Relaxed point defects in ScAl3N4 (Cm)

Each is one defect in a periodic cell, named by the atoms that it adds and removes. Nearby atoms may have rearranged, and its site needn't be the most stable one. Unless it was free, the lattice is the bulk crystal's, which may come from another functional.

One interstitial H atom (Al15HN20Sc5, net moment 1 μB), relaxed in r2SCAN with the lattice free:
41
Lattice="5.8101 4.7877 0.0234 -3.1116 4.7795 -4.9341 -8.5058 1.6007 4.9091" pbc="T T T"
N 2.777 8.103 -3.674
N -3.003 6.252 -3.501
N -0.373 7.991 -3.467
H -2.988 5.259 -3.197
Al -1.342 3.229 -2.884
Al -1.362 9.556 -2.883
Al -1.218 6.41 -2.793
Al 1.343 8.021 -2.498
Al -4.575 6.416 -2.445
N -4.376 4.812 -1.465
N 1.42 6.419 -1.486
N -4.379 7.991 -1.471
N -1.83 3.223 -1.015
N -1.777 6.4 -0.957
N -1.814 9.576 -1.016
Al -2.728 4.808 -0.464
Al -8.532 6.391 -0.511
Al 3.059 6.41 -0.505
Al -2.733 7.988 -0.482
Sc 0.004 3.026 -0.034
Sc -5.826 4.796 0
Sc -5.812 8.074 0.021
Sc 0.033 6.354 0.059
N -5.749 3.202 1.23
N 0.083 4.69 1.207
N -5.752 6.429 1.184
N -3.108 1.612 1.441
N -8.866 6.411 1.448
N -3.112 8.008 1.442
N -3.098 4.806 1.46
Al -4.064 3.219 2.049
Al -4.072 6.411 1.996
Al -7.207 3.211 2.414
Al -1.348 4.769 2.385
Al -7.158 6.412 2.405
N -7.064 4.825 3.42
N -1.194 6.358 3.384
N -4.584 6.396 3.846
N -4.511 3.218 3.915
Al -5.449 4.805 4.419
Sc -2.726 6.448 4.698
